Relaxed structures: Cu3Sn with Pd on 12 of 30 Cu sites and Ga on 2 of 10 Sn sites

The cell and atoms relaxed within their starting symmetry. The learned potential PET-MAD chose the sites of any additives.

The crystal (Cu18Ga2Pd12Sn8), relaxed in r2SCAN:
{"group": "Pm", "cell": {"a": 5.609, "b": 4.431, "c": 23.521, "beta": 96.67}, "sites": [["Cu", "1a", 0.033, 0, 0.5588], ["Cu", "1a", 0.0345, 0, 0.0623], ["Cu", "1a", 0.124, 0, 0.2641], ["Cu", "1a", 0.2174, 0, 0.4653], ["Cu", "1a", 0.3306, 0, 0.1685], ["Cu", "1a", 0.3407, 0, 0.6567], ["Cu", "1a", 0.4291, 0, 0.859], ["Cu", "1a", 0.6392, 0, 0.7616], ["Cu", "1a", 0.7544, 0, 0.9664], ["Cu", "1b", 0.1704, 0.5, 0.8305], ["Cu", "1b", 0.2413, 0.5, 0.0325], ["Cu", "1b", 0.5601, 0.5, 0.1395], ["Cu", "1b", 0.5612, 0.5, 0.6285], ["Cu", "1b", 0.6702, 0.5, 0.3425], ["Cu", "1b", 0.7796, 0.5, 0.5407], ["Cu", "1b", 0.8647, 0.5, 0.7332], ["Cu", "1b", 0.8702, 0.5, 0.2377], ["Cu", "1b", 0.9642, 0.5, 0.9371], ["Ga", "1a", 0.7317, 0, 0.4637], ["Ga", "1b", 0.2627, 0.5, 0.538], ["Pd", "1a", 0.1353, 0, 0.7598], ["Pd", "1a", 0.2362, 0, 0.9642], ["Pd", "1a", 0.4343, 0, 0.3699], ["Pd", "1a", 0.5249, 0, 0.5565], ["Pd", "1a", 0.8323, 0, 0.1662], ["Pd", "1a", 0.9295, 0, 0.3679], ["Pd", "1b", 0.0752, 0.5, 0.6326], ["Pd", "1b", 0.3664, 0.5, 0.2384], ["Pd", "1b", 0.4737, 0.5, 0.4482], ["Pd", "1b", 0.6745, 0.5, 0.8316], ["Pd", "1b", 0.7593, 0.5, 0.0357], ["Pd", "1b", 0.9667, 0.5, 0.4451], ["Sn", "1a", 0.5221, 0, 0.0673], ["Sn", "1a", 0.6332, 0, 0.2674], ["Sn", "1a", 0.8271, 0, 0.6586], ["Sn", "1a", 0.9386, 0, 0.8626], ["Sn", "1b", 0.0704, 0.5, 0.1363], ["Sn", "1b", 0.1713, 0.5, 0.3415], ["Sn", "1b", 0.3781, 0.5, 0.7315], ["Sn", "1b", 0.4714, 0.5, 0.9318]]}
